Relaxed surfaces of HgSr2O3 (R-3m)

Miller indices refer to the conventional cell with roughly a = 3.7 Å, c = 28.0 Å. A slab's termination, or an adsorbate's site, needn't be the most stable one. Unless it was free, the lattice is the bulk crystal's, which may come from another functional.

A (10-14) slab (5 Hg, 15 O and 10 Sr atoms), relaxed in r2SCAN+rVV10:
30
Lattice="3.7219 0 0 0 10.2824 0 0 0 28.7518" pbc="T T F"
O 0 1.777 7.961
Sr 1.861 3.276 8.286
Hg 0 10.22 8.598
O 0 5.049 8.718
Sr 1.861 6.733 8.939
O 0 8.345 9.221
O 1.861 3.097 10.722
Sr 0 4.64 11.181
O 1.861 6.454 11.438
Hg 1.861 1.285 11.459
Sr 0 8.216 11.747
O 1.861 9.76 12.212
O 0 4.514 13.659
Sr 1.861 6.082 14.063
Hg 0 2.694 14.376
O 0 7.836 14.376
Sr 1.861 9.589 14.689
O 0 0.875 15.093
O 1.861 5.911 16.54
Sr 0 7.455 17.005
Hg 1.861 4.104 17.292
O 1.861 9.217 17.314
Sr 0 0.749 17.57
O 1.861 2.292 18.03
O 0 7.326 19.531
Sr 1.861 8.938 19.813
O 0 0.339 20.034
Hg 0 5.451 20.154
Sr 1.861 2.112 20.466
O 0 3.612 20.791
